Relaxed crystal structures

EuNi5H4 (Cmmm), relaxed in r2SCAN:
{"group": "Cmmm", "cell": {"a": 8.85, "b": 5.298, "c": 3.974}, "sites": [["Eu", "2a", 0, 0, 0], ["Ni", "4g", 0.3589, 0, 0], ["Ni", "2c", 0.5, 0, 0.5], ["Ni", "4f", 0.25, 0.25, 0.5], ["H", "4e", 0.25, 0.25, 0], ["H", "4h", 0.1486, 0, 0.5]]}

EuRh2H4 (I41/a), relaxed in r2SCAN:
{"group": "I4_1/a", "origin": 2, "cell": {"a": 5.818, "c": 8.465}, "sites": [["Eu", "4a", 0, 0.25, 0.125], ["Rh", "8d", 0, 0, 0.5], ["H", "16f", 0.1667, 0.0053, 0.3341]]}

EuRh5H2 (Cmmm), relaxed in r2SCAN:
{"group": "Cmmm", "cell": {"a": 9.08, "b": 5.411, "c": 4.349}, "sites": [["Eu", "2a", 0, 0, 0], ["Rh", "4g", 0.3447, 0, 0], ["Rh", "2c", 0.5, 0, 0.5], ["Rh", "4f", 0.25, 0.25, 0.5], ["H", "4h", 0.1333, 0, 0.5]]}

EuRh3B2H2 (Cmmm), relaxed in r2SCAN:
{"group": "Cmmm", "cell": {"a": 9.914, "b": 5.468, "c": 3.217}, "sites": [["Eu", "2a", 0, 0, 0], ["B", "4g", 0.3474, 0, 0], ["Rh", "2c", 0.5, 0, 0.5], ["Rh", "4f", 0.25, 0.25, 0.5], ["H", "4h", 0.1504, 0, 0.5]]}

EuRhH3 (Pm-3m), relaxed in r2SCAN:
{"group": "Pm-3m", "cell": {"a": 3.725}, "sites": [["Eu", "1a", 0, 0, 0], ["Rh", "1b", 0.5, 0.5, 0.5], ["H", "3c", 0, 0.5, 0.5]]}

EuThRh2H6 (Fm-3m), relaxed in r2SCAN:
{"group": "Fm-3m", "cell": {"a": 7.487}, "sites": [["Eu", "4a", 0, 0, 0], ["Th", "4b", 0.5, 0.5, 0.5], ["Rh", "8c", 0.25, 0.25, 0.25], ["H", "24d", 0, 0.25, 0.25]]}

Eu2Rh11H6 (P4/mmm), relaxed in r2SCAN:
{"group": "P4/mmm", "cell": {"a": 3.759, "c": 16.742}, "sites": [["Eu", "2g", 0, 0, 0.1196], ["Rh", "1c", 0.5, 0.5, 0], ["Rh", "4i", 0, 0.5, 0.2712], ["Rh", "2g", 0, 0, 0.3862], ["Rh", "2h", 0.5, 0.5, 0.3835], ["Rh", "2e", 0, 0.5, 0.5], ["H", "2f", 0, 0.5, 0], ["H", "2h", 0.5, 0.5, 0.0998], ["H", "2h", 0.5, 0.5, 0.2349]]}

EuRh4BH2 (Cmmm), relaxed in r2SCAN:
{"group": "Cmmm", "cell": {"a": 9.658, "b": 5.479, "c": 7.479}, "sites": [["Eu", "2a", 0, 0, 0], ["Eu", "2d", 0, 0, 0.5], ["Rh", "4g", 0.3681, 0, 0], ["B", "4h", 0.3355, 0, 0.5], ["Rh", "4l", 0, 0.5, 0.3122], ["Rh", "8m", 0.25, 0.25, 0.296], ["H", "8o", 0.1532, 0, 0.2419]]}
